Relaxed structures: P4/nmm TaMoN(001) on F-43m ZnTe(100)

4 cells of TaMoN(001) on 2 of ZnTe(100), with [010] along [001]; the film is strained by −0.9% and −0.9% in the plane and +0.8% along its normal. The learned potential PET-MAD placed the film on the substrate, for up to three pairs of terminations. DFT then relaxed up to 6 Å on each side of the interface, with the rest of the substrate held and the rest of the film rigid, and the same atoms of each slab alone.

The interface (16 Mo, 16 N, 16 Ta, 12 Te and 12 Zn atoms), relaxed in r2SCAN+rVV10:
72
Lattice="4.303 4.303 0 -4.303 4.303 0 0 0 46.08" pbc="T T F"
Zn -0.003 0.005 7.079
Te 0.002 2.439 7.127
Te 0.004 6.177 7.123
Zn -2.15 2.154 8.718
Zn -2.147 6.455 8.716
Te -2.165 4.304 10.254
Te 2.165 4.303 10.253
Zn 0 0 11.778
Zn 0 4.303 11.778
Te 0 2.151 13.3
Te 0 6.455 13.3
Zn -2.151 2.151 14.821
Zn 2.151 2.151 14.821
Te -2.151 4.303 16.342
Te 2.151 4.303 16.342
Zn 0 0 17.864
Zn 0 4.303 17.864
Te -0.002 2.164 19.387
Te -0.002 6.442 19.387
Zn 2.15 2.152 20.921
Zn 2.149 6.455 20.922
Te -2.404 4.304 22.443
Te 2.398 4.303 22.444
Zn -0.003 4.298 23.174
N -0.005 4.304 25.21
N 2.147 2.152 25.275
N 4.298 4.303 25.311
N 2.146 6.455 25.275
Ta -2.192 4.304 25.54
Ta 2.182 4.304 25.54
Ta -0.005 2.125 25.647
Ta -0.005 6.482 25.647
Mo -0.005 4.304 27.421
Mo 2.146 2.152 27.454
Mo 4.298 4.304 27.476
Mo 2.146 6.455 27.454
Mo -0.006 2.157 28.973
Mo -2.15 4.303 28.986
Mo 2.139 4.303 28.986
Mo -0.006 6.45 28.973
Ta 2.146 2.152 30.83
Ta -0.005 4.304 30.83
Ta 4.298 4.304 30.83
Ta 2.146 6.455 30.83
N -0.006 2.152 31.173
N -2.157 4.304 31.173
N 2.146 4.304 31.173
N -0.006 6.455 31.173
N 2.146 2.152 33.102
N -0.005 4.304 33.102
N 4.298 4.304 33.102
N 2.146 6.455 33.102
Ta -0.005 2.152 33.443
Ta -2.156 4.304 33.443
Ta 2.147 4.304 33.443
Ta -0.005 6.455 33.443
Mo 2.14 2.148 35.284
Mo -0.011 4.3 35.284
Mo 4.292 4.3 35.284
Mo 2.14 6.451 35.284
Mo -0.009 2.148 36.783
Mo -2.161 4.3 36.783
Mo 2.142 4.3 36.783
Mo -0.009 6.451 36.783
Ta 2.144 2.149 38.627
Ta -0.008 4.3 38.627
Ta 4.295 4.3 38.627
Ta 2.144 6.452 38.627
N -0.008 2.148 38.994
N -2.16 4.299 38.994
N 2.143 4.299 38.994
N -0.008 6.451 38.994

The slab of F-43m ZnTe(100) alone (12 Te and 12 Zn atoms), relaxed in r2SCAN+rVV10:
24
Lattice="4.303 4.303 0 -4.303 4.303 0 0 0 28.8" pbc="T T F"
Zn -0.003 0.005 6.661
Te 0.002 2.439 6.709
Te 0.004 6.177 6.705
Zn -2.15 2.154 8.3
Zn -2.147 6.455 8.298
Te -2.165 4.304 9.836
Te 2.165 4.303 9.836
Zn 0 0 11.361
Zn 0 4.303 11.361
Te 0 2.151 12.882
Te 0 6.455 12.882
Zn -2.151 2.151 14.403
Zn 2.151 2.151 14.403
Te -2.151 4.303 15.925
Te 2.151 4.303 15.925
Zn 0 0 17.446
Zn 0 4.303 17.446
Te -0.004 2.165 18.964
Te -0.002 6.439 18.964
Zn 2.148 2.149 20.506
Zn 2.149 6.453 20.51
Te -2.438 4.302 22.098
Zn -0.004 4.3 22.139
Te 2.43 4.299 22.099

The strained slab of P4/nmm TaMoN(001) alone (16 Mo, 16 N and 16 Ta atoms), relaxed in r2SCAN+rVV10:
48
Lattice="4.303 4.303 0 -4.303 4.303 0 0 0 26.88" pbc="T T F"
N -0.004 0.005 6.533
N -2.156 2.156 6.533
N 2.147 2.156 6.533
N -0.004 4.308 6.533
Ta -0.004 2.156 6.928
Ta -2.156 4.308 6.928
Ta 2.147 4.308 6.928
Ta -0.004 6.46 6.928
Mo -0.005 0.005 8.746
Mo -2.156 2.156 8.746
Mo 2.147 2.156 8.746
Mo -0.005 4.308 8.746
Mo -0.004 2.156 10.288
Mo -2.156 4.308 10.288
Mo 2.147 4.308 10.288
Mo -0.005 6.459 10.288
Ta -0.005 0.005 12.133
Ta -2.156 2.156 12.133
Ta 2.147 2.156 12.133
Ta -0.005 4.308 12.133
N -0.005 2.156 12.476
N -2.157 4.307 12.476
N 2.146 4.307 12.476
N -0.006 6.459 12.476
N -0.005 0.004 14.405
N -2.157 2.156 14.405
N 2.146 2.156 14.405
N -0.005 4.307 14.405
Ta -0.005 2.156 14.746
Ta -2.156 4.307 14.746
Ta 2.147 4.307 14.746
Ta -0.005 6.459 14.746
Mo 2.14 2.152 16.587
Mo -0.011 4.303 16.587
Mo 4.292 4.303 16.587
Mo 2.14 6.455 16.587
Mo -0.009 2.152 18.086
Mo -2.16 4.303 18.086
Mo 2.142 4.303 18.086
Mo -0.009 6.455 18.086
Ta 2.144 2.152 19.931
Ta -0.007 4.304 19.931
Ta 4.296 4.304 19.931
Ta 2.144 6.455 19.931
N -0.008 2.151 20.298
N -2.159 4.303 20.298
N 2.144 4.303 20.298
N -0.008 6.454 20.298

The interface (16 Mo, 16 N, 16 Ta, 12 Te and 12 Zn atoms), relaxed in r2SCAN+rVV10:
72
Lattice="4.303 4.303 0 -4.303 4.303 0 0 0 50.4" pbc="T T F"
Te 0.006 6.438 7.587
Zn -1.569 6.461 9.514
Zn 1.576 6.464 9.519
Te -2.152 4.312 10.909
Te 2.153 4.307 10.908
Zn 0 0.021 12.448
Zn 0.001 4.281 12.445
Te 0 2.151 13.959
Te 0 6.455 13.959
Zn -2.151 2.151 15.481
Zn 2.151 2.151 15.481
Te -2.151 4.303 17.002
Te 2.151 4.303 17.002
Zn 0 0 18.523
Zn 0 4.303 18.523
Te 0 2.151 20.045
Te 0 6.455 20.045
Zn -2.137 6.453 21.552
Zn 2.127 6.454 21.585
Te -2.107 4.323 23.108
Te 2.196 4.281 23.106
Zn 0.066 0.751 24.369
Zn 0.067 3.546 24.369
Te -0.613 2.148 26.389
N 2.084 2.142 29.06
N -0.083 4.312 29.074
N 4.22 4.275 29.074
N 2.048 6.445 29.107
Ta -0.075 2.142 29.327
Ta -2.236 4.294 29.43
Ta 2.067 4.293 29.43
Ta -0.089 6.445 29.432
Mo 2.06 2.142 31.255
Mo -0.085 4.286 31.261
Mo 4.218 4.301 31.261
Mo 2.073 6.445 31.273
Mo -0.085 2.142 32.788
Mo -2.238 4.295 32.783
Mo 2.065 4.292 32.783
Mo -0.087 6.445 32.783
Ta 2.066 2.142 34.635
Ta -0.086 4.293 34.635
Ta 4.217 4.293 34.635
Ta 2.066 6.445 34.635
N -0.086 2.142 34.978
N -2.238 4.293 34.978
N 2.065 4.293 34.978
N -0.086 6.445 34.978
N 2.066 2.142 36.907
N -0.086 4.293 36.907
N 4.217 4.293 36.907
N 2.066 6.445 36.907
Ta -0.086 2.142 37.248
Ta -2.237 4.293 37.248
Ta 2.066 4.293 37.248
Ta -0.086 6.445 37.248
Mo 2.06 2.138 39.089
Mo -0.092 4.289 39.089
Mo 4.211 4.289 39.089
Mo 2.06 6.441 39.089
Mo -0.09 2.138 40.588
Mo -2.241 4.289 40.588
Mo 2.062 4.289 40.588
Mo -0.09 6.441 40.588
Ta 2.063 2.138 42.433
Ta -0.088 4.29 42.433
Ta 4.215 4.29 42.433
Ta 2.063 6.441 42.433
N -0.089 2.137 42.8
N -2.24 4.288 42.8
N 2.063 4.288 42.8
N -0.089 6.44 42.8
